Relaxed structures from a DFT study of a vacancy of Ga in free-standing monolayer GaS

They can include metastable forms and reference structures, such as a clean host or a free molecule. Learned potentials proposed many of the starting structures, and made any amorphous part.

A slab (Ga71S72, net moment 1 μB), relaxed in r2SCAN+rVV10:
143
Lattice="21.4627 0 0 -10.7314 18.5873 0 0 0 21" pbc="T T F"
S -8.828 17.683 7.691
S 3.651 2.202 7.884
S -5.194 17.503 8.04
S -0.045 2.071 8.11
S 1.796 5.285 8.063
S 7.211 2.084 8.173
S -1.84 5.241 8.158
S 5.403 5.237 8.184
S -0.008 8.327 8.236
S 3.607 8.337 8.25
S -1.699 17.547 8.242
S 17.856 2.006 8.282
S 10.768 2.07 8.277
S 14.324 2.053 8.345
S 8.967 5.195 8.268
S 12.525 5.174 8.316
S 16.084 5.165 8.309
S -3.612 8.307 8.296
S 7.186 8.325 8.307
S 14.289 8.289 8.349
S -1.794 11.386 8.302
S 1.816 11.403 8.305
S -3.552 14.44 8.269
S 0.043 14.463 8.299
S 1.861 17.557 8.335
S 10.736 8.299 8.352
S -5.411 11.407 8.36
S 5.419 11.428 8.373
S 12.496 11.405 8.415
S 3.639 14.489 8.392
S 5.468 17.55 8.411
S 8.988 11.449 8.47
S -7.201 14.499 8.456
S 7.229 14.553 8.483
S 10.718 14.555 8.537
Ga 3.624 0.062 8.743
Ga 1.737 3.11 8.942
Ga -8.954 15.907 8.95
Ga -1.724 3.115 9.143
Ga 7.199 0.005 9.221
Ga 5.354 3.118 9.152
Ga -0.005 6.206 9.209
Ga 3.559 6.22 9.231
S 9.292 17.756 9.162
Ga 8.958 3.109 9.309
Ga -3.568 6.215 9.335
Ga 7.162 6.225 9.325
Ga 1.792 9.315 9.331
Ga -5.31 15.549 9.301
Ga -1.763 15.493 9.336
Ga 10.775 0.008 9.358
Ga 14.365 0 9.435
Ga 12.53 3.102 9.385
Ga 16.129 3.096 9.385
Ga 10.735 6.207 9.385
Ga 14.31 6.201 9.394
Ga -5.376 9.32 9.409
Ga -1.794 9.31 9.35
Ga 5.379 9.324 9.381
Ga 8.952 9.321 9.44
Ga -3.576 12.406 9.392
Ga 0.009 12.402 9.376
Ga 3.592 12.409 9.429
Ga 1.809 15.498 9.412
Ga 12.514 9.309 9.45
Ga 14.283 12.406 9.496
Ga 7.17 12.453 9.516
Ga 5.392 15.52 9.527
Ga 17.875 0.084 9.576
Ga 10.782 12.449 9.575
Ga 8.958 15.492 9.717
Ga 3.676 0.033 11.179
S -9.143 17.017 11.181
Ga 10.32 18.321 11.18
Ga 1.802 3.034 11.359
Ga 5.304 3.037 11.597
Ga 19.606 3.072 11.577
Ga 8.916 3.086 11.745
Ga -0.007 6.138 11.653
Ga 3.521 6.127 11.669
Ga -5.375 15.501 11.735
Ga -3.614 18.582 11.663
Ga 10.702 0.003 11.794
Ga 12.504 3.093 11.821
Ga 16.107 3.092 11.829
Ga -3.554 6.162 11.775
Ga 7.116 6.154 11.76
Ga 10.714 6.175 11.824
Ga 14.308 6.184 11.83
Ga 5.331 9.244 11.817
Ga -1.789 9.27 11.786
Ga 1.77 9.259 11.767
Ga 16.105 9.275 11.846
Ga -3.587 12.389 11.829
Ga -0.015 12.378 11.814
Ga -1.806 15.485 11.774
Ga 1.757 15.483 11.847
Ga 8.913 9.249 11.873
Ga 12.511 9.267 11.89
Ga 14.282 12.346 11.919
Ga 3.549 12.364 11.864
Ga 3.56 18.578 11.88
Ga 17.773 0.021 11.994
Ga 7.107 12.368 11.954
Ga 10.737 12.369 12.014
Ga 5.329 15.482 11.969
Ga 8.874 15.351 12.126
S 0.008 1.741 12.235
S 3.462 1.903 12.539
S -5.534 17.615 12.646
S 7.079 2.046 12.739
S 1.744 4.993 12.67
S 5.296 5.067 12.741
S -1.742 5.08 12.781
S -0.002 8.181 12.805
S 3.532 8.164 12.822
S -1.864 17.565 12.818
S 10.687 2.065 12.865
S 14.298 2.076 12.908
S 17.923 2.126 12.933
S 8.9 5.13 12.852
S 12.507 5.153 12.901
S 16.112 5.164 12.883
S -3.556 8.221 12.877
S 7.107 8.191 12.895
S 10.711 8.222 12.937
S 14.317 8.238 12.927
S -5.347 11.336 12.938
S -1.796 11.336 12.882
S 1.753 11.309 12.891
S 5.308 11.286 12.95
S -7.081 14.437 12.937
S -0.043 14.45 12.889
S -3.602 14.484 12.859
S 8.964 17.544 12.894
S 1.735 17.557 12.911
S 8.905 11.295 12.988
S 12.53 11.306 13.033
S 3.511 14.428 12.96
S 7.035 14.389 13.128
S 5.293 17.545 13.067
Ga -9.022 15.698 13.161
S 10.588 14.308 13.309

A slab (Ga71S72, charge +1), relaxed in r2SCAN+rVV10:
143
Lattice="21.4627 0 0 -10.7314 18.5873 0 0 0 21" pbc="T T F"
S -8.845 17.732 7.721
S 3.652 2.211 7.918
S -5.195 17.525 8.045
S 1.794 5.285 8.095
S -0.042 2.058 8.173
S 7.213 2.094 8.192
S -1.837 5.239 8.186
S 5.402 5.242 8.21
S 17.856 2.015 8.305
S 10.769 2.074 8.294
S 8.967 5.197 8.286
S 12.527 5.173 8.333
S 16.086 5.165 8.33
S -3.607 8.301 8.316
S -0.007 8.325 8.261
S 3.604 8.337 8.274
S 7.183 8.325 8.325
S -1.79 11.384 8.316
S 1.815 11.404 8.324
S -3.54 14.44 8.266
S 0.045 14.466 8.317
S -1.699 17.552 8.256
S 14.325 2.056 8.365
S 10.733 8.295 8.366
S 14.293 8.282 8.362
S -5.402 11.394 8.36
S 5.414 11.428 8.391
S 12.496 11.39 8.415
S -7.174 14.475 8.437
S 3.637 14.492 8.412
S 1.858 17.559 8.351
S 5.461 17.554 8.43
S 8.977 11.441 8.47
S 10.709 14.542 8.55
S 7.221 14.554 8.486
Ga 3.638 0.08 8.768
Ga -8.936 15.866 8.804
Ga 1.739 3.12 8.978
Ga 7.213 0.02 9.235
Ga -1.729 3.122 9.177
Ga 5.364 3.13 9.179
Ga -0.007 6.209 9.24
S 9.283 17.771 9.179
Ga 8.965 3.116 9.329
Ga 3.558 6.223 9.261
Ga 7.165 6.226 9.347
Ga -1.755 15.499 9.348
Ga -5.29 15.56 9.266
Ga 10.778 0.015 9.375
Ga 12.531 3.103 9.406
Ga 16.125 3.1 9.409
Ga -3.567 6.21 9.361
Ga 10.736 6.201 9.403
Ga 14.311 6.194 9.414
Ga -5.372 9.306 9.422
Ga -1.791 9.309 9.371
Ga 1.792 9.317 9.356
Ga 5.376 9.323 9.402
Ga -3.57 12.404 9.393
Ga 0.011 12.404 9.394
Ga 3.587 12.411 9.448
Ga 1.808 15.504 9.433
Ga 14.356 0.005 9.455
Ga 8.948 9.312 9.452
Ga 12.515 9.287 9.458
Ga 14.292 12.374 9.479
Ga 7.163 12.453 9.521
Ga 5.385 15.525 9.544
Ga 17.85 0.1 9.595
Ga 10.773 12.414 9.558
Ga 8.937 15.512 9.701
Ga 3.769 0.108 11.213
S -9.138 17.07 11.175
Ga 10.252 18.36 11.208
Ga 1.814 3.05 11.395
Ga 5.326 3.065 11.628
Ga 19.595 3.087 11.611
Ga 7.151 0.015 11.681
Ga -0.009 6.144 11.685
Ga 3.521 6.135 11.7
Ga -5.322 15.545 11.695
Ga 10.711 0.01 11.812
Ga 8.928 3.095 11.767
Ga 12.506 3.095 11.843
Ga -3.555 6.162 11.802
Ga 7.124 6.161 11.783
Ga 10.717 6.17 11.842
Ga 5.329 9.246 11.837
Ga -1.789 9.272 11.808
Ga 1.769 9.264 11.792
Ga -3.581 12.388 11.829
Ga -0.014 12.381 11.832
Ga -1.8 15.493 11.789
Ga 16.102 3.098 11.855
Ga 14.308 6.177 11.851
Ga 8.91 9.237 11.887
Ga 12.512 9.238 11.899
Ga 16.108 9.26 11.861
Ga 14.296 12.273 11.903
Ga 3.542 12.367 11.884
Ga 1.753 15.49 11.869
Ga 3.55 18.584 11.901
Ga 17.743 0.039 12.016
Ga 10.716 12.284 11.996
Ga 7.094 12.366 11.96
Ga 5.315 15.489 11.988
Ga 8.808 15.38 12.104
S 0.008 1.743 12.266
Ga 12.396 15.304 12.496
S 3.484 1.931 12.588
S 1.744 5 12.706
S -5.505 17.618 12.672
S 7.092 2.055 12.766
S -1.744 5.086 12.817
S 5.304 5.084 12.773
S -0.005 8.189 12.833
S -1.855 17.568 12.839
S 10.691 2.067 12.889
S 14.297 2.078 12.933
S 8.905 5.135 12.877
S 12.508 5.154 12.924
S 16.11 5.167 12.91
S -3.557 8.226 12.902
S 3.532 8.172 12.851
S 7.109 8.198 12.919
S 14.318 8.237 12.948
S -1.804 11.345 12.899
S 1.749 11.316 12.915
S -7.091 14.445 12.916
S -3.623 14.49 12.863
S -0.051 14.453 12.909
S 8.94 17.542 12.919
S 1.733 17.56 12.937
S 17.918 2.13 12.965
S 10.711 8.222 12.956
S -5.344 11.34 12.954
S 5.309 11.292 12.967
S 8.898 11.297 13.01
S 12.529 11.3 13.04
S 3.508 14.431 12.982
S 7.037 14.385 13.149
S 5.283 17.546 13.091
S 10.6 14.321 13.279

A slab (Ga71S72, charge +1), relaxed in r2SCAN+rVV10:
143
Lattice="21.4627 0 0 -10.7314 18.5873 0 0 0 21" pbc="T T F"
S -8.784 17.734 7.74
S 3.624 2.241 8.084
S -5.174 17.533 8.132
S 7.207 2.1 8.306
S 1.76 5.185 8.301
S -3.529 14.429 8.34
S -1.697 17.552 8.345
S 17.881 2.049 8.402
S 10.769 2.078 8.388
S -1.782 5.14 8.378
S 5.394 5.232 8.352
S 8.967 5.198 8.387
S 12.536 5.177 8.425
S 16.104 5.162 8.446
S -3.58 8.256 8.435
S -0.002 8.262 8.412
S 3.587 8.285 8.399
S 7.182 8.313 8.416
S 10.74 8.292 8.445
S 14.306 8.275 8.447
S -5.383 11.375 8.435
S -1.781 11.352 8.411
S 1.806 11.366 8.416
S 0.039 14.449 8.397
S 5.407 17.549 8.444
S 1.841 17.557 8.421
S 14.331 2.063 8.452
S 5.396 11.391 8.456
S 8.981 11.433 8.516
S 12.51 11.383 8.466
S -7.164 14.481 8.49
S 3.613 14.468 8.461
S 7.183 14.507 8.474
S 10.737 14.541 8.549
S -0.003 1.786 8.844
Ga 3.661 0.079 8.857
Ga -8.924 15.89 8.877
S 9.141 17.68 9.012
Ga 7.225 0.019 9.339
Ga 1.827 3.103 9.335
Ga 5.377 3.126 9.328
Ga -5.284 15.552 9.334
Ga 8.971 3.119 9.433
Ga 3.553 6.189 9.418
Ga -1.754 15.493 9.43
Ga 10.778 0.013 9.465
Ga 12.535 3.107 9.496
Ga 16.125 3.093 9.517
Ga 19.655 3.098 9.488
Ga -3.55 6.174 9.498
Ga 0.001 6.177 9.454
Ga 7.174 6.229 9.46
Ga 10.744 6.206 9.494
Ga 14.317 6.197 9.513
Ga -5.359 9.293 9.51
Ga -1.782 9.289 9.493
Ga 1.792 9.296 9.48
Ga 5.372 9.304 9.494
Ga 8.955 9.319 9.524
Ga 12.524 9.295 9.53
Ga -3.561 12.394 9.473
Ga 0.013 12.389 9.483
Ga 3.582 12.395 9.516
Ga 14.301 12.379 9.53
Ga 1.804 15.496 9.499
Ga 3.61 18.585 9.522
Ga 17.81 0.065 9.598
Ga 7.155 12.44 9.557
Ga 10.782 12.431 9.587
Ga 5.378 15.512 9.558
Ga 8.913 15.479 9.656
Ga 21.059 0.121 10.83
S -9.126 17.123 11.123
Ga 3.781 0.117 11.304
Ga 1.824 3.085 11.739
Ga 7.166 0.016 11.783
Ga 5.338 3.061 11.779
Ga -5.316 15.546 11.759
Ga 10.725 0.01 11.901
Ga 8.942 3.1 11.871
Ga 12.514 3.099 11.932
Ga 19.604 3.1 11.909
Ga -3.549 6.167 11.944
Ga 0.001 6.152 11.9
Ga 3.537 6.153 11.863
Ga 7.141 6.174 11.895
Ga 10.727 6.182 11.934
Ga 14.311 6.187 11.949
Ga -1.785 9.283 11.928
Ga 1.781 9.277 11.916
Ga 5.35 9.27 11.931
Ga -3.577 12.396 11.91
Ga -0.006 12.386 11.921
Ga -1.793 15.494 11.871
Ga 1.766 15.493 11.936
Ga 17.784 0.047 12.022
Ga 16.11 3.092 11.964
Ga -5.356 9.275 11.95
Ga 8.923 9.262 11.96
Ga 12.516 9.261 11.972
Ga 10.723 12.325 12.026
Ga 14.293 12.299 11.956
Ga 3.557 12.38 11.952
Ga 7.118 12.41 11.999
Ga 5.335 15.502 12.005
Ga 3.571 18.582 11.968
Ga 8.841 15.474 12.053
S 0.028 1.791 12.504
Ga 12.385 15.376 12.473
S 9.069 17.663 12.705
S 3.534 1.896 12.773
S -5.493 17.611 12.751
S 7.12 2.051 12.884
S 5.331 5.093 12.906
S -7.118 14.484 12.945
S -3.622 14.495 12.941
S -1.839 17.564 12.93
S 10.705 2.067 12.982
S 14.296 2.069 13.018
S -1.756 5.129 13.033
S 1.778 5.071 12.954
S 8.923 5.144 12.979
S 12.514 5.16 13.016
S 16.104 5.167 13.019
S -3.566 8.246 13.011
S 0.002 8.224 12.981
S 3.56 8.208 12.973
S 7.13 8.224 13.011
S 10.72 8.243 13.033
S 14.315 8.255 13.033
S 1.767 11.339 13.009
S 5.34 11.332 13.032
S -5.354 11.364 13.026
S -1.802 11.362 12.995
S 3.537 14.448 13.03
S -0.037 14.46 12.987
S 1.754 17.558 13.011
S 17.878 2.09 13.109
S 8.914 11.336 13.056
S 12.524 11.334 13.092
S 7.09 14.453 13.146
S 5.327 17.548 13.115
S 10.598 14.388 13.26

A slab (Ga71S72, charge +1), relaxed in HSE06:
143
Lattice="21.5908 0 0 -10.7954 18.6982 0 0 0 21" pbc="T T F"
S -8.918 17.828 7.737
S 3.654 2.192 7.938
S -5.235 17.63 8.023
S -0.049 2.11 8.132
S 1.81 5.313 8.097
S 7.247 2.102 8.177
S -1.845 5.272 8.18
S 5.426 5.26 8.195
S 0.002 8.374 8.246
S -3.539 14.523 8.238
S -1.708 17.658 8.233
S 17.967 2.023 8.313
S 10.832 2.084 8.276
S 9.015 5.221 8.267
S 12.6 5.197 8.314
S 16.186 5.189 8.317
S -3.618 8.342 8.292
S 10.794 8.332 8.338
S 14.383 8.317 8.332
S 3.632 8.387 8.261
S 7.222 8.365 8.306
S -5.412 11.434 8.32
S -1.784 11.448 8.287
S 1.84 11.475 8.309
S -7.124 14.481 8.265
S 0.063 14.554 8.296
S 1.878 17.666 8.339
S 14.414 2.067 8.354
S 12.571 11.435 8.369
S 5.459 11.506 8.377
S 9.027 11.496 8.439
S 3.68 14.586 8.402
Ga -8.925 15.798 8.413
S 5.514 17.669 8.439
S 10.769 14.603 8.516
S 7.302 14.667 8.502
Ga 3.661 0.049 8.801
Ga 1.734 3.138 8.978
Ga 7.256 0.017 9.209
Ga -1.738 3.145 9.169
Ga 5.385 3.138 9.164
Ga -0.004 6.248 9.224
Ga 3.584 6.262 9.245
Ga -5.308 15.645 9.214
Ga 10.845 0.014 9.348
Ga 9.014 3.128 9.303
Ga -3.587 6.246 9.341
Ga 7.202 6.253 9.321
Ga -1.794 9.362 9.341
Ga 1.809 9.375 9.333
Ga -3.577 12.469 9.349
Ga -1.748 15.593 9.316
S 9.379 17.916 9.267
Ga 14.449 0.008 9.441
Ga 12.605 3.118 9.382
Ga 16.221 3.117 9.396
Ga 10.798 6.228 9.374
Ga 14.397 6.222 9.386
Ga -5.395 9.343 9.385
Ga 12.593 9.321 9.417
Ga 5.413 9.384 9.377
Ga 8.999 9.357 9.42
Ga 14.389 12.416 9.407
Ga 0.022 12.479 9.364
Ga 3.621 12.491 9.426
Ga 1.834 15.599 9.41
Ga 7.222 12.536 9.498
Ga 10.84 12.457 9.513
Ga 5.433 15.627 9.535
Ga 17.975 0.109 9.613
Ga 9.029 15.647 9.715
Ga 3.735 0.081 11.264
Ga 10.316 18.49 11.34
Ga 1.805 3.072 11.423
S -9.19 17.338 11.406
Ga 5.352 3.085 11.635
Ga 19.704 3.125 11.629
Ga 7.187 0.013 11.678
Ga -0.01 6.189 11.693
Ga 3.547 6.178 11.708
Ga -5.367 15.636 11.672
Ga 10.771 0.011 11.809
Ga 8.976 3.11 11.765
Ga 12.576 3.115 11.843
Ga -3.583 6.212 11.806
Ga 7.165 6.197 11.782
Ga 10.779 6.205 11.837
Ga 14.391 6.215 11.847
Ga -1.798 9.332 11.803
Ga 1.783 9.324 11.793
Ga 5.365 9.306 11.836
Ga 16.202 9.318 11.847
Ga -3.599 12.462 11.807
Ga -0.011 12.459 11.826
Ga -1.806 15.59 11.778
Ga 14.361 0.001 11.91
Ga 16.19 3.123 11.865
Ga 8.967 9.294 11.88
Ga 12.589 9.291 11.882
Ga 3.569 12.446 11.886
Ga 14.379 12.366 11.864
Ga 1.767 15.584 11.87
Ga 7.146 12.443 11.959
Ga 10.786 12.366 11.979
Ga 5.347 15.588 12.002
Ga 17.833 0.051 12.053
Ga 8.874 15.486 12.138
S -0.026 1.809 12.329
Ga 12.48 15.474 12.549
S 3.505 1.953 12.591
S 1.757 5.047 12.709
S -5.529 17.71 12.662
S 7.131 2.063 12.757
S -1.766 5.14 12.818
S 5.339 5.118 12.772
S 3.559 8.231 12.845
S -0.005 8.25 12.827
S -3.65 14.577 12.823
S -1.868 17.672 12.825
S 10.751 2.079 12.879
S 14.373 2.095 12.933
S 8.957 5.165 12.865
S 12.58 5.188 12.913
S 16.2 5.208 12.906
S -3.583 8.291 12.89
S 7.157 8.251 12.905
S 10.78 8.274 12.937
S 14.402 8.291 12.929
S -5.386 11.42 12.911
S -1.816 11.42 12.88
S 1.763 11.39 12.904
S -7.141 14.534 12.882
S -0.052 14.542 12.896
S 1.737 17.666 12.93
S 18.011 2.162 12.977
S 5.349 11.365 12.958
S 8.965 11.368 12.993
S 12.614 11.374 12.997
S 3.53 14.519 12.98
S 8.949 17.648 12.987
S 7.086 14.47 13.145
S 5.297 17.654 13.104
S 10.689 14.406 13.263

A slab (Ga71S72, charge +1), relaxed in HSE06:
143
Lattice="21.5908 0 0 -10.7954 18.6982 0 0 0 21" pbc="T T F"
S -8.825 17.833 7.728
S 3.643 2.249 8.091
S -5.202 17.639 8.136
S 7.249 2.114 8.312
S 1.768 5.213 8.307
S -3.553 14.516 8.347
S 10.831 2.091 8.395
S 17.981 2.061 8.405
S -1.797 5.17 8.383
S 9.017 5.23 8.394
S 12.607 5.209 8.432
S 5.422 5.26 8.357
S -3.604 8.305 8.441
S -0.005 8.311 8.417
S 3.604 8.333 8.406
S 10.801 8.342 8.449
S 7.22 8.362 8.422
S -5.417 11.443 8.441
S -1.795 11.42 8.418
S 1.814 11.434 8.423
S 0.037 14.536 8.405
S -1.709 17.658 8.352
S 1.849 17.662 8.429
S 14.412 2.077 8.458
S 16.196 5.193 8.452
S 14.388 8.326 8.452
S 5.425 11.46 8.463
S 9.028 11.501 8.519
S 12.581 11.453 8.47
S -7.208 14.567 8.486
S 3.632 14.556 8.468
S 7.224 14.599 8.485
S 10.791 14.629 8.54
S 5.436 17.656 8.454
Ga 3.683 0.072 8.844
S -0.011 1.794 8.849
Ga -8.982 15.974 8.847
S 9.193 17.797 9.037
Ga 7.268 0.021 9.336
Ga 1.825 3.113 9.326
Ga 5.406 3.143 9.325
Ga -5.319 15.645 9.328
Ga 9.022 3.139 9.431
Ga -0.002 6.212 9.448
Ga 3.57 6.224 9.415
Ga -1.766 15.586 9.428
Ga 10.84 0.014 9.463
Ga 14.423 0 9.521
Ga 12.607 3.127 9.494
Ga 16.218 3.112 9.515
Ga 19.772 3.109 9.476
Ga -3.574 6.21 9.494
Ga 10.805 6.244 9.491
Ga 14.399 6.235 9.51
Ga 7.212 6.265 9.456
Ga -5.395 9.349 9.506
Ga -1.796 9.344 9.489
Ga 1.799 9.35 9.477
Ga 5.4 9.36 9.492
Ga 9.004 9.375 9.52
Ga 12.595 9.351 9.526
Ga -3.585 12.468 9.47
Ga 0.01 12.463 9.481
Ga 3.601 12.47 9.515
Ga 14.383 12.455 9.523
Ga 1.813 15.589 9.499
Ga 17.91 0.073 9.601
Ga 7.195 12.516 9.554
Ga 10.839 12.507 9.577
Ga 5.406 15.606 9.558
Ga 8.968 15.578 9.656
Ga 21.169 0.103 10.859
S -9.197 17.203 11.11
Ga 3.823 0.129 11.316
Ga 7.212 0.02 11.805
Ga 1.831 3.093 11.751
Ga 5.372 3.084 11.8
Ga -5.351 15.645 11.778
Ga 10.788 0.012 11.924
Ga 8.994 3.121 11.893
Ga 19.713 3.114 11.92
Ga -0.002 6.186 11.918
Ga 3.554 6.186 11.883
Ga 7.182 6.213 11.916
Ga -1.799 9.337 11.949
Ga 1.787 9.33 11.937
Ga -3.602 12.472 11.931
Ga -0.01 12.46 11.944
Ga -1.807 15.588 11.893
Ga 17.883 0.051 12.047
Ga 12.586 3.12 11.955
Ga 16.201 3.112 11.986
Ga -3.574 6.204 11.964
Ga 10.788 6.222 11.955
Ga 14.393 6.226 11.97
Ga 5.377 9.325 11.953
Ga 8.974 9.319 11.98
Ga 12.588 9.318 11.992
Ga 16.199 9.332 11.97
Ga 10.781 12.401 12.042
Ga 14.376 12.377 11.973
Ga 3.574 12.454 11.975
Ga 7.157 12.484 12.02
Ga 1.774 15.586 11.959
Ga 5.362 15.595 12.03
Ga 3.587 18.695 11.991
Ga 8.891 15.568 12.075
S 0.017 1.79 12.502
Ga 12.454 15.466 12.481
S 9.11 17.768 12.724
S 3.559 1.911 12.784
S -5.52 17.721 12.767
S 7.162 2.066 12.899
S 5.361 5.126 12.919
S -1.849 17.671 12.944
S 10.767 2.081 12.996
S 14.378 2.084 13.032
S 1.784 5.093 12.961
S -1.771 5.155 13.04
S 8.974 5.177 12.992
S 12.585 5.193 13.029
S 16.196 5.199 13.031
S -3.591 8.295 13.023
S -0.002 8.27 12.993
S 3.577 8.255 12.984
S 7.17 8.275 13.022
S 10.781 8.295 13.045
S 14.397 8.307 13.045
S -5.392 11.434 13.036
S -1.817 11.43 13.007
S 1.774 11.406 13.021
S 5.369 11.4 13.044
S -0.041 14.547 13.001
S 3.555 14.534 13.046
S -7.169 14.576 12.957
S -3.649 14.583 12.951
S 1.762 17.663 13.025
S 17.98 2.106 13.124
S 8.965 11.406 13.067
S 12.595 11.405 13.099
S 5.352 17.654 13.131
S 7.13 14.539 13.159
S 10.662 14.476 13.272

A slab (Ga71S72, net moment 1 μB), relaxed in HSE06:
143
Lattice="21.5908 0 0 -10.7954 18.6982 0 0 0 21" pbc="T T F"
S 7.132 14.467 8.001
S 5.298 17.647 8.003
S 18.002 2.173 8.13
S 3.553 14.518 8.137
S 10.863 14.489 8.088
S 8.923 17.624 8.107
S 10.76 2.081 8.228
S 14.374 2.097 8.181
S 12.583 5.198 8.214
S 16.194 5.219 8.221
S -3.59 8.306 8.238
S 7.177 8.275 8.226
S 10.791 8.295 8.211
S 14.397 8.307 8.215
S -5.389 11.422 8.231
S -1.806 11.416 8.238
S 1.776 11.397 8.212
S 5.37 11.377 8.176
S 8.994 11.393 8.17
S 12.614 11.406 8.211
S -7.193 14.543 8.24
S -0.036 14.538 8.214
S 1.746 17.664 8.178
S 7.147 2.072 8.297
S -1.782 5.173 8.294
S 5.355 5.154 8.307
S 8.969 5.181 8.251
S -0.005 8.27 8.287
S 3.57 8.254 8.268
S -3.623 14.552 8.265
S -1.855 17.664 8.252
S 1.753 5.104 8.362
S -5.492 17.664 8.445
S 3.517 2.055 8.498
S -0.077 1.905 8.696
S -9.202 17.655 8.698
Ga 17.856 0.038 9.037
Ga 8.954 15.46 9.023
Ga 5.387 15.581 9.114
Ga 16.192 3.125 9.249
Ga 10.791 12.45 9.229
Ga 3.585 12.451 9.236
Ga 7.176 12.451 9.191
Ga 1.784 15.58 9.237
Ga 3.58 18.694 9.197
Ga 10.772 0.002 9.286
Ga 8.98 3.114 9.326
Ga 12.583 3.12 9.271
Ga -3.593 6.232 9.318
Ga 7.174 6.218 9.328
Ga 10.787 6.227 9.291
Ga 14.39 6.234 9.285
Ga -1.802 9.34 9.32
Ga 1.788 9.335 9.322
Ga 5.38 9.322 9.289
Ga 8.986 9.33 9.266
Ga 12.595 9.333 9.279
Ga 16.195 9.337 9.292
Ga 14.401 12.449 9.295
Ga -3.597 12.454 9.31
Ga -0.004 12.458 9.287
Ga -1.811 15.581 9.314
Ga 7.196 0.017 9.38
Ga 5.395 3.118 9.429
Ga -0.019 6.212 9.411
Ga 3.556 6.195 9.384
Ga 12.571 15.421 9.396
Ga -5.42 15.519 9.384
Ga 19.685 3.153 9.477
Ga -7.292 18.687 9.477
Ga 1.738 3.121 9.615
Ga 10.404 18.51 9.641
Ga 9.084 15.588 11.447
Ga 18.023 0.092 11.464
Ga 5.453 15.618 11.58
Ga 10.843 0.003 11.749
Ga 14.469 0.001 11.665
Ga 12.611 3.116 11.73
Ga 16.229 3.108 11.717
Ga 14.399 6.229 11.746
Ga 12.594 9.347 11.738
Ga 5.415 9.383 11.748
Ga 8.998 9.361 11.726
Ga 0.023 12.475 11.749
Ga 3.624 12.491 11.696
Ga 7.23 12.532 11.657
Ga 10.797 12.499 11.697
Ga 1.837 15.593 11.695
S 9.441 17.931 11.749
Ga 7.275 0.02 11.831
Ga 9.013 3.123 11.789
Ga -3.588 6.249 11.781
Ga 7.196 6.245 11.79
Ga 10.801 6.237 11.753
Ga 3.585 6.255 11.846
Ga -5.394 9.344 11.752
Ga -1.795 9.359 11.782
Ga 1.811 9.375 11.782
Ga -7.179 12.451 11.761
Ga -3.58 12.454 11.773
Ga -8.936 15.537 11.845
Ga -5.38 15.515 11.841
Ga -1.767 15.582 11.775
Ga -1.747 3.143 11.936
Ga 5.421 3.137 11.883
Ga -0.006 6.247 11.881
Ga 1.679 3.146 12.055
Ga -7.184 18.67 12.145
S 7.287 14.666 12.646
S 8.993 11.461 12.747
S 3.678 14.589 12.711
S -9.033 17.632 12.686
S 5.539 17.672 12.657
S 17.975 2.005 12.789
S 10.827 2.076 12.819
S 14.416 2.06 12.756
S 9.01 5.206 12.838
S 12.6 5.188 12.809
S 16.191 5.18 12.803
S -3.608 8.334 12.838
S 7.209 8.341 12.819
S 10.791 8.322 12.805
S 14.389 8.31 12.812
S 3.629 8.371 12.848
S -5.386 11.413 12.826
S -1.772 11.444 12.833
S 12.577 11.437 12.784
S 1.84 11.473 12.809
S 5.444 11.496 12.757
S 0.056 14.558 12.803
S 10.736 14.579 12.76
S 1.88 17.666 12.76
S 7.241 2.085 12.907
S 5.414 5.23 12.903
S -1.842 5.273 12.932
S 0.009 8.366 12.869
S -7.158 14.472 12.913
S -3.546 14.523 12.863
S -5.289 17.617 12.885
S -1.725 17.654 12.856
S -0.052 2.14 12.999
S 3.629 2.109 12.964
S 1.818 5.296 12.99
